Relaxed point defects in Ag4ZnSi2S7 (Cc)

Each is one defect in a periodic cell, named by the atoms that it adds and removes. Nearby atoms may have rearranged, and its site needn't be the most stable one. Unless it was free, the lattice is the bulk crystal's, which may come from another functional.

Si in place of one Zn atom (Ag24S42Si13Zn5, charge +1, atomic moments summing to 0.6 μB), relaxed in r2SCAN:
84
Lattice="-0.7341 0 10.4294 8.5642 -9.8845 -0.0039 8.5642 9.8845 -0.0039" pbc="T T T"
S 11.386 -5.612 0.465
S 2.862 -2.226 0.468
S 11.285 1.011 0.536
Ag 12.346 -1.301 0.846
Ag 3.832 1.945 0.866
Ag 12.253 5.285 0.901
S 6.604 5.459 1.322
S 15.13 2.168 1.361
S 6.605 -0.89 1.472
Zn 7.168 -5.457 1.746
Zn 7.156 7.757 1.715
S 10.346 -2.537 1.759
S 1.791 0.799 1.774
Si 7.333 1.222 1.773
S 10.268 4.065 1.83
Si 10.758 -4.558 2.142
Si 2.184 -1.219 2.157
Si 10.749 2.076 2.231
S 5.459 -4.115 2.658
S 13.979 -0.921 2.715
S 5.581 2.29 2.688
Si 14.314 1.168 3.05
Si 5.845 4.471 3.029
S 9.069 -5.443 3.12
Si 5.746 -2.05 3.133
S 9.056 7.749 3.086
S 9.038 1.134 3.291
S 12.466 -4.621 3.639
Ag 9.33 -8.002 3.743
S 3.81 -1.279 3.749
S 12.415 2.075 3.724
Ag 9.382 -1.517 3.788
Ag 9.4 5.239 3.835
S 7.051 -8.457 4.713
Ag 4.455 -5.442 4.714
S 7.104 4.707 4.708
Ag 13.023 -2.321 4.753
S 7.088 -1.89 4.756
Ag 4.321 0.978 4.761
Ag 8.212 9.07 5.116
Ag 8.185 -4.188 5.187
Ag 8.13 2.448 5.35
S 11.022 -1.089 5.632
S 2.38 2.272 5.638
S 10.989 5.532 5.725
Ag 11.884 -5.261 6.028
Ag 11.905 1.245 6.106
Ag 3.371 -2.047 6.218
S 6.162 1.125 6.499
S 6.2 -5.432 6.587
S 14.806 -2.135 6.561
Zn 6.751 -7.71 6.944
S 9.925 -4.077 7.024
Zn 6.799 -1.119 6.974
S 1.353 -0.79 6.977
Zn 6.83 5.505 6.977
S 9.959 2.488 7.076
Si 1.774 1.225 7.332
Si 10.396 -2.069 7.357
Si 10.385 4.503 7.43
S 5.036 4.275 7.839
S 13.603 0.938 7.944
S 5.086 -2.331 8.007
Si 5.327 2.189 8.147
S 8.662 -7.751 8.304
Si 5.402 -4.433 8.295
S 8.735 -1.075 8.29
Si 13.97 -1.145 8.254
S 8.696 5.419 8.39
S 3.458 1.278 8.821
S 12.073 -2.059 8.876
S 12.075 4.534 8.931
Ag 9.026 -5.288 9.005
Ag 9.052 7.962 9.013
Ag 8.937 1.459 9.105
S 6.722 -4.696 9.949
Ag 12.618 -4.379 9.937
S 6.578 1.876 9.894
S 6.725 8.469 9.912
Ag 4.091 -0.915 10.041
Ag 12.571 2.209 10.02
Ag 8.152 -2.632 10.162
Ag 7.92 -9.094 10.343
Ag 7.808 4.059 10.412
